Relaxed structures from a DFT study of W(NtBu)2(NMe2)2 adsorbed on bare monoclinic HfO2(-111)

They can include metastable forms and reference structures, such as a clean host or a free molecule. Learned potentials proposed many of the starting structures, and made any amorphous part.

A slab (C12H30Hf48N4O96W), relaxed in r2SCAN+rVV10 with the first 48 atoms held:
191
Lattice="14.5298 0 0 -5.9445 12.018 0 0 0 33" pbc="T T F"
O -1.796 4.735 5
O 5.469 4.735 5
O -4.769 10.744 5
O 2.496 10.744 5
O 6.371 1.006 5.448
O 13.636 1.006 5.448
O 3.399 7.015 5.448
O 10.664 7.015 5.448
O 1.062 4.22 5.553
O 8.327 4.22 5.553
O -1.91 10.229 5.553
O 5.355 10.229 5.553
O 4.386 2.418 5.949
O 11.651 2.418 5.949
Hf -0.927 3.218 5.904
Hf 6.338 3.218 5.904
O 1.414 8.427 5.949
O 8.679 8.427 5.949
Hf -3.899 9.227 5.904
Hf 3.366 9.227 5.904
O 2.533 0.818 6.135
O 9.798 0.818 6.135
O -0.439 6.827 6.135
O 6.826 6.827 6.135
Hf 4.563 0.286 6.16
Hf 11.828 0.286 6.16
Hf 1.591 6.295 6.16
Hf 8.855 6.295 6.16
Hf 2.466 2.927 6.445
Hf 9.731 2.927 6.445
Hf -2.313 5.989 6.425
Hf 4.952 5.989 6.425
Hf -0.506 8.936 6.445
Hf 6.759 8.936 6.445
Hf -5.285 11.998 6.425
Hf 1.98 11.998 6.425
O 3.114 4.87 6.943
O 10.379 4.87 6.943
O 0.142 10.879 6.943
O 7.407 10.879 6.943
O 0.626 2.193 7.154
O 7.891 2.193 7.154
O -2.346 8.202 7.154
O 4.918 8.202 7.154
O -1.346 4.339 7.492
O 5.919 4.339 7.492
O -4.319 10.348 7.492
O 2.946 10.348 7.492
O 4.678 0.594 8.13
O 11.954 0.606 8.12
O 1.726 6.615 8.125
O 8.975 6.626 8.141
O 2.841 2.792 8.495
O 10.096 2.808 8.494
O -0.131 8.82 8.501
O 7.142 8.804 8.505
O 0.331 0.107 8.74
O 7.591 0.115 8.723
O -2.641 6.127 8.742
O 4.633 6.123 8.732
Hf 2.783 4.971 9.028
Hf 10.038 5.005 9.047
Hf -0.193 10.985 9.029
Hf 7.091 10.972 9.038
O 0.882 4.247 9.173
O 8.142 4.244 9.2
O -2.093 10.252 9.24
O 5.178 10.255 9.192
Hf 0.883 2.069 9.27
Hf 8.149 2.076 9.266
Hf -2.085 8.095 9.307
Hf 5.19 8.086 9.264
Hf -1.08 4.737 9.483
Hf 6.187 4.74 9.494
Hf -4.075 10.719 9.53
Hf 3.22 10.755 9.484
O -1.071 2.567 9.577
O 6.183 2.574 9.562
O -4.049 8.577 9.575
O 3.226 8.582 9.568
Hf 4.289 1.839 9.73
Hf 11.543 1.842 9.714
Hf 1.333 7.855 9.719
Hf 8.596 7.848 9.802
O 9.709 0.697 10.037
O -0.507 6.705 10.025
O 2.451 0.665 10.064
O 6.749 6.708 10.076
O 4.222 4.01 10.268
O 11.496 4.007 10.264
O 1.27 10.027 10.261
O 8.518 10.02 10.303
O 5.38 0.223 10.628
O 12.582 0.218 10.603
O 2.391 6.203 10.635
O 9.632 6.2 10.669
O 1.203 2.505 11.26
O 8.394 2.457 11.287
O -1.889 8.446 11.331
O 5.418 8.468 11.274
O -0.797 4.602 11.595
O 6.433 4.607 11.603
O 3.474 10.631 11.613
O -3.796 10.593 11.731
O 11.206 1.949 11.82
O 3.966 1.95 11.816
O 1.006 7.952 11.798
O 8.292 7.973 11.921
Hf 2.132 0.818 12.313
Hf 4.602 3.888 12.317
Hf 11.876 3.888 12.308
Hf -0.833 6.804 12.263
Hf 6.412 6.827 12.32
Hf 1.643 9.89 12.305
Hf 9.375 0.828 12.36
O 0.205 0.054 12.5
Hf 8.873 9.949 12.466
Hf 5.494 0.541 12.592
Hf 12.713 0.543 12.558
O -2.709 5.979 12.578
O 4.543 5.999 12.634
Hf 2.513 6.526 12.601
Hf 9.781 6.464 12.731
O -0.291 10.409 12.738
O 6.909 10.44 12.681
O 1.571 11.988 12.674
Hf 0.745 3.596 12.85
O 2.701 4.395 12.846
Hf 5.005 9.611 12.837
Hf 7.975 3.584 12.863
O 9.953 4.362 12.855
Hf -2.151 9.613 13.009
O -1.257 2.603 13.212
O 6.006 2.6 13.231
O 3.027 8.606 13.227
O 0.717 5.788 13.298
O 7.911 5.757 13.312
O -4.208 8.544 13.347
O 4.974 11.83 13.347
O -2.232 11.867 13.332
O -1.174 8.037 13.742
O 1.603 2.066 13.757
O 8.849 2.076 13.79
O 5.891 8.095 13.759
N 8.872 10.193 14.889
H -2.169 6.563 15.015
H -4.252 11.798 14.989
H 0.002 0.272 15.069
N 10.239 6.582 15.114
H 6.823 10.651 15.125
H 11.591 4.959 15.206
H 7.181 8.935 15.232
H 0.025 9.833 15.159
H -0.711 11.454 15.297
W 10.222 8.697 15.439
N -2.699 9.536 15.421
C -5.228 11.521 15.38
H 9.195 4.803 15.541
C 11.549 6.02 15.496
C 7.555 9.925 15.497
H 8.232 6.275 15.738
C -0.457 10.539 15.834
C 9.223 5.847 15.88
H -0.82 7.955 16.501
C -1.708 9.92 16.457
H -5.173 11.519 16.474
H -2.851 6.06 16.585
H 7.62 10.031 16.581
H 0.242 10.798 16.631
H 9.475 5.848 16.945
H -2.577 11.86 16.866
N 9.728 8.6 17.129
C -1.279 8.654 17.202
C -2.329 10.943 17.404
H -2.136 8.174 17.671
H 7.13 8.211 17.75
H -3.236 10.542 17.848
H -0.551 8.907 17.977
H 7.944 6.684 18.103
H -1.624 11.19 18.201
C 7.829 7.717 18.424
C 9.179 8.451 18.459
H 8.255 10.429 18.523
H 10.394 6.692 18.869
C 8.96 9.831 19.1
H -4.636 10.384 19.188
C 10.171 7.66 19.321
H 7.395 7.714 19.426
H -3.426 8.211 19.441
H 8.551 9.698 20.103
H 9.743 7.487 20.311

A slab (C12H30Hf48N4O96W), relaxed in r2SCAN+rVV10 with the first 48 atoms held:
191
Lattice="14.5298 0 0 -5.9445 12.018 0 0 0 33" pbc="T T F"
O -1.796 4.735 5
O 5.469 4.735 5
O -4.769 10.744 5
O 2.496 10.744 5
O 6.371 1.006 5.448
O 13.636 1.006 5.448
O 3.399 7.015 5.448
O 10.664 7.015 5.448
O 1.062 4.22 5.553
O 8.327 4.22 5.553
O -1.91 10.229 5.553
O 5.355 10.229 5.553
O 4.386 2.418 5.949
O 11.651 2.418 5.949
Hf -0.927 3.218 5.904
Hf 6.338 3.218 5.904
O 1.414 8.427 5.949
O 8.679 8.427 5.949
Hf -3.899 9.227 5.904
Hf 3.366 9.227 5.904
O 2.533 0.818 6.135
O 9.798 0.818 6.135
O -0.439 6.827 6.135
O 6.826 6.827 6.135
Hf 4.563 0.286 6.16
Hf 11.828 0.286 6.16
Hf 1.591 6.295 6.16
Hf 8.855 6.295 6.16
Hf 2.466 2.927 6.445
Hf 9.731 2.927 6.445
Hf -2.313 5.989 6.425
Hf 4.952 5.989 6.425
Hf -0.506 8.936 6.445
Hf 6.759 8.936 6.445
Hf -5.285 11.998 6.425
Hf 1.98 11.998 6.425
O 3.114 4.87 6.943
O 10.379 4.87 6.943
O 0.142 10.879 6.943
O 7.407 10.879 6.943
O 0.626 2.193 7.154
O 7.891 2.193 7.154
O -2.346 8.202 7.154
O 4.918 8.202 7.154
O -1.346 4.339 7.492
O 5.919 4.339 7.492
O -4.319 10.348 7.492
O 2.946 10.348 7.492
O 4.693 0.632 8.142
O 11.968 0.613 8.125
O 1.723 6.615 8.122
O 8.98 6.611 8.126
O 2.853 2.796 8.508
O 10.111 2.812 8.495
O -0.137 8.815 8.494
O 7.133 8.803 8.494
O 0.347 0.12 8.734
O 7.597 0.118 8.742
O -2.646 6.122 8.728
O 4.622 6.112 8.745
Hf 10.042 4.973 9.026
Hf -0.202 11.018 9.047
Hf 7.074 10.985 9.027
Hf 2.803 4.959 9.05
O 0.883 4.248 9.185
O 8.135 4.252 9.206
O -2.1 10.259 9.171
O 5.176 10.257 9.167
Hf 0.9 2.083 9.264
Hf 8.16 2.088 9.29
Hf -2.085 8.088 9.258
Hf 5.176 8.08 9.266
Hf -1.075 4.742 9.488
Hf 6.156 4.707 9.535
Hf 3.213 10.748 9.483
Hf -4.046 10.756 9.493
O -1.067 2.571 9.573
O 6.201 2.564 9.599
O -4.049 8.58 9.575
O 3.226 8.577 9.582
Hf 11.565 1.847 9.725
Hf 1.315 7.846 9.716
Hf 8.584 7.853 9.722
Hf 4.309 1.845 9.814
O 9.735 0.692 10.015
O -0.524 6.706 10.037
O 2.466 0.706 10.088
O 6.741 6.678 10.059
O 4.223 4 10.329
O 11.491 4.012 10.272
O 1.258 10.018 10.263
O 8.513 10.029 10.259
O 12.621 0.195 10.64
O 2.349 6.218 10.617
O 9.651 6.21 10.631
O 5.32 0.184 10.673
O 1.151 2.476 11.271
O 8.47 2.51 11.282
O -1.795 8.516 11.259
O 5.497 8.527 11.258
O -0.809 4.603 11.602
O -3.812 10.607 11.591
O 3.496 10.624 11.596
O 6.442 4.579 11.717
O 11.248 1.948 11.814
O 0.989 7.963 11.824
O 8.264 7.984 11.799
O 4.044 1.975 11.964
Hf 2.116 0.826 12.328
Hf 9.4 0.811 12.265
Hf 11.889 3.883 12.316
Hf -0.846 6.845 12.32
Hf 6.426 6.834 12.287
Hf 1.637 9.907 12.3
Hf 8.892 9.905 12.308
Hf 4.598 3.937 12.542
O -2.707 6.015 12.541
O 4.517 6.047 12.486
O 0.251 0 12.625
Hf 12.748 0.522 12.606
Hf 2.494 6.552 12.585
Hf 9.819 6.582 12.578
O 1.569 12.006 12.554
Hf 5.476 0.471 12.74
O 2.639 4.423 12.733
Hf 0.722 3.606 12.836
Hf -2.253 9.598 12.847
Hf 8.108 3.665 12.94
Hf 5.033 9.607 12.851
O -0.274 10.388 12.895
O 6.993 10.409 12.862
O 10.029 4.432 12.965
O -1.255 2.601 13.234
O 8.025 5.873 13.226
O -4.226 8.612 13.226
O 3.042 8.636 13.211
O 0.664 5.806 13.305
O -2.341 11.746 13.275
O 5.001 11.808 13.304
O 6.174 2.569 13.36
O 8.949 2.012 13.725
O 1.611 2.092 13.765
O -1.393 8.075 13.765
O 5.877 8.054 13.757
H 2.283 5.761 14.709
H 3.929 6.602 14.743
H 7.749 0.53 14.998
N 4.655 4.024 15.04
N 5.635 0.704 15.107
H 0.934 11.017 15.206
N 7.711 3.886 15.337
C 3.163 6.046 15.29
W 5.969 2.782 15.433
H 6.816 5.824 15.352
C 6.904 0.055 15.504
H 2.162 3.392 15.54
H 3.595 0.613 15.652
H -1.503 11.077 15.671
H 9.76 3.703 15.797
H 8.529 5.774 15.771
C 4.539 0.127 15.897
H 8.88 2.193 15.901
C 7.573 5.254 15.881
C 3.758 4.8 15.96
C 8.808 3.256 16.104
H 2.78 6.717 16.061
C 2.635 3.861 16.404
H 7.049 0.093 16.585
H 7.324 5.21 16.945
H 5.152 6.182 16.895
H 4.739 0.233 16.967
H 3.038 3.062 17.027
H 1.888 4.411 16.983
N 5.965 2.609 17.191
H 8.656 3.434 17.172
C 4.498 5.357 17.179
H 5.082 4.592 17.669
H 3.76 5.741 17.887
H 6.274 0.186 18.54
H 7.799 1.092 18.459
C 6.037 2.357 18.616
H 4.052 1.462 18.673
C 6.806 1.062 18.911
H 7.811 3.56 19.018
H 4.074 3.181 19.089
C 4.616 2.241 19.188
H 6.3 4.468 19.161
C 6.771 3.502 19.337
H 6.923 0.952 19.99
H 4.67 1.985 20.248
H 6.756 3.31 20.411

A slab (C12H30Hf48N4O96W), relaxed in r2SCAN+rVV10 with the first 48 atoms held:
191
Lattice="14.5298 0 0 -5.9445 12.018 0 0 0 33" pbc="T T F"
O -1.796 4.735 5
O 5.469 4.735 5
O -4.769 10.744 5
O 2.496 10.744 5
O 6.371 1.006 5.448
O 13.636 1.006 5.448
O 3.399 7.015 5.448
O 10.664 7.015 5.448
O 1.062 4.22 5.553
O 8.327 4.22 5.553
O -1.91 10.229 5.553
O 5.355 10.229 5.553
O 4.386 2.418 5.949
O 11.651 2.418 5.949
Hf -0.927 3.218 5.904
Hf 6.338 3.218 5.904
O 1.414 8.427 5.949
O 8.679 8.427 5.949
Hf -3.899 9.227 5.904
Hf 3.366 9.227 5.904
O 2.533 0.818 6.135
O 9.798 0.818 6.135
O -0.439 6.827 6.135
O 6.826 6.827 6.135
Hf 4.563 0.286 6.16
Hf 11.828 0.286 6.16
Hf 1.591 6.295 6.16
Hf 8.855 6.295 6.16
Hf 2.466 2.927 6.445
Hf 9.731 2.927 6.445
Hf -2.313 5.989 6.425
Hf 4.952 5.989 6.425
Hf -0.506 8.936 6.445
Hf 6.759 8.936 6.445
Hf -5.285 11.998 6.425
Hf 1.98 11.998 6.425
O 3.114 4.87 6.943
O 10.379 4.87 6.943
O 0.142 10.879 6.943
O 7.407 10.879 6.943
O 0.626 2.193 7.154
O 7.891 2.193 7.154
O -2.346 8.202 7.154
O 4.918 8.202 7.154
O -1.346 4.339 7.492
O 5.919 4.339 7.492
O -4.319 10.348 7.492
O 2.946 10.348 7.492
O 4.695 0.618 8.128
O 11.943 0.594 8.144
O 1.719 6.607 8.126
O 8.99 6.628 8.129
O 2.851 2.803 8.497
O 10.115 2.8 8.501
O -0.134 8.816 8.485
O 7.123 8.813 8.507
O 0.328 0.108 8.742
O 7.589 0.118 8.732
O -2.648 6.12 8.729
O 4.635 6.128 8.735
Hf 2.792 4.973 9.027
Hf 10.054 4.971 9.021
Hf -0.213 10.991 9.024
Hf 7.081 10.992 9.077
O 0.892 4.244 9.189
O 8.141 4.256 9.159
O -2.109 10.262 9.178
Hf 0.89 2.07 9.269
Hf 8.154 2.087 9.259
Hf -2.086 8.086 9.259
Hf 5.181 8.089 9.305
O 5.172 10.246 9.257
Hf -1.075 4.735 9.489
Hf 6.194 4.755 9.497
Hf -4.08 10.735 9.516
Hf 3.199 10.746 9.481
O -1.065 2.564 9.574
O 6.195 2.577 9.597
O -4.037 8.573 9.599
O 3.204 8.586 9.555
Hf 4.29 1.847 9.744
Hf 1.31 7.845 9.718
Hf 11.578 1.813 9.774
Hf 8.577 7.864 9.753
O 2.455 0.685 10.043
O -0.515 6.691 10.011
O 9.701 0.702 10.052
O 6.758 6.715 10.065
O 4.237 4.025 10.28
O 11.507 4.008 10.271
O 1.229 10.018 10.255
O 8.507 10.007 10.302
O 5.33 0.194 10.644
O 2.412 6.219 10.632
O 9.63 6.193 10.627
O 12.626 0.193 10.699
O -1.693 8.538 11.231
O 1.167 2.47 11.268
O 8.444 2.553 11.257
O 5.355 8.383 11.358
O -0.779 4.625 11.603
O 6.439 4.659 11.626
O -3.807 10.646 11.649
O 3.415 10.611 11.588
O 3.964 1.965 11.833
O 0.976 7.943 11.798
O 11.241 1.967 11.864
O 8.252 7.956 11.862
Hf 2.109 0.809 12.32
Hf 9.346 0.865 12.283
Hf 4.625 3.907 12.334
Hf 11.899 3.892 12.31
Hf -0.824 6.836 12.321
Hf 1.577 9.893 12.285
Hf 6.434 6.862 12.387
O 7.492 0.016 12.547
Hf 8.938 9.846 12.466
Hf 5.475 0.552 12.608
O -2.696 5.996 12.568
Hf 2.521 6.523 12.593
Hf 9.812 6.504 12.571
O -5.715 11.977 12.64
Hf 12.749 0.529 12.767
Hf 0.753 3.604 12.841
O 2.7 4.404 12.785
O 4.576 6.02 12.814
Hf -2.203 9.608 12.81
Hf 8.011 3.624 12.87
O 9.991 4.391 12.867
O -4.037 8.484 12.942
Hf 4.845 9.684 12.858
O -0.264 10.437 12.895
O 6.896 10.395 12.949
O 2.999 8.572 13.129
O -1.201 2.631 13.212
O 6.017 2.615 13.227
O 4.907 11.816 13.16
O 0.723 5.82 13.325
O 7.98 5.784 13.329
O -2.267 11.831 13.306
O -1.35 8.086 13.748
O 1.617 2.08 13.756
O 8.847 2.081 13.762
O 6.22 8.217 13.884
N 8.809 9.509 14.769
H 11.937 2.353 14.933
H 8.396 7.433 14.896
H -4.877 11.447 15.011
H 10.133 7.878 15.061
N 4.605 9.8 15.088
W 6.774 9.975 15.193
H -3.725 10.088 15.185
H 4.081 11.844 15.24
H 0.007 1.773 15.298
H 4.657 7.697 15.339
C 9.101 8.164 15.295
H 2.718 10.714 15.347
N 6.865 11.815 15.253
C -4.753 10.432 15.386
H 3.052 8.441 15.523
C 3.771 10.881 15.625
C 4.121 8.561 15.723
H 10.733 1.509 15.914
C 11.74 1.921 15.912
C 12.801 0.87 16.274
C -0.341 1.518 16.296
H 9 8.161 16.381
H -4.865 10.451 16.477
H 11.776 2.733 16.643
H 0.388 0.84 16.742
H 3.808 10.892 16.721
H 4.264 8.623 16.805
H -0.372 2.427 16.903
N 6.836 9.428 16.854
H 7.486 6.869 17.308
H 5.748 7.048 17.557
C 12.485 0.36 17.673
H 5.557 11.91 17.71
C 6.727 7.277 17.976
H 7.283 11.653 17.996
C 6.901 8.793 18.151
H 9.082 8.641 18.273
H 12.495 1.199 18.373
H 4.809 9.214 18.617
C 8.253 9.083 18.823
H 6.815 6.781 18.945
H 8.427 10.156 18.906
C 5.791 9.323 19.074
H 5.946 10.372 19.317
H 8.251 8.659 19.829
H 5.801 8.75 20.003

The free adsorbate (C12H30N4W), relaxed in r2SCAN+rVV10:
47
C12H30N4W
W -0.311 -0.163 -0.701
C -2.034 0.899 2.626
C -1.529 -0.484 2.201
C -2.635 -1.528 2.397
C -0.299 -0.868 3.03
N -1.184 -0.442 0.808
H -2.9 1.186 2.027
H -1.252 1.646 2.475
H -2.321 0.899 3.679
H -2.283 -2.514 2.09
H -2.936 -1.578 3.446
H -3.508 -1.27 1.795
H 0.489 -0.126 2.896
H 0.085 -1.838 2.707
H -0.549 -0.925 4.092
C 3.263 -0.186 0.734
C 2.553 0.965 0.012
C 2.243 2.094 0.999
C 3.44 1.495 -1.122
N 1.328 0.476 -0.557
H 2.631 -0.571 1.535
H 3.466 -1 0.036
H 4.209 0.152 1.162
H 1.718 2.905 0.491
H 1.604 1.724 1.803
H 3.162 2.491 1.436
H 3.652 0.7 -1.839
H 4.387 1.87 -0.727
H 2.937 2.308 -1.648
C 0.85 -2.23 -2.575
N -0.189 -1.897 -1.618
C -1.116 -2.995 -1.427
H 0.424 -2.443 -3.564
H 1.557 -1.408 -2.674
H 1.401 -3.126 -2.254
H -1.629 -3.248 -2.365
H -1.866 -2.737 -0.683
H -0.585 -3.897 -1.09
C -2.784 1.279 -1.654
N -1.341 1.156 -1.731
C -0.769 2.122 -2.649
H -3.072 2.295 -1.346
H -3.192 0.573 -0.933
H -3.251 1.086 -2.63
H -1.034 3.146 -2.35
H -1.146 1.97 -3.67
H 0.316 2.036 -2.666
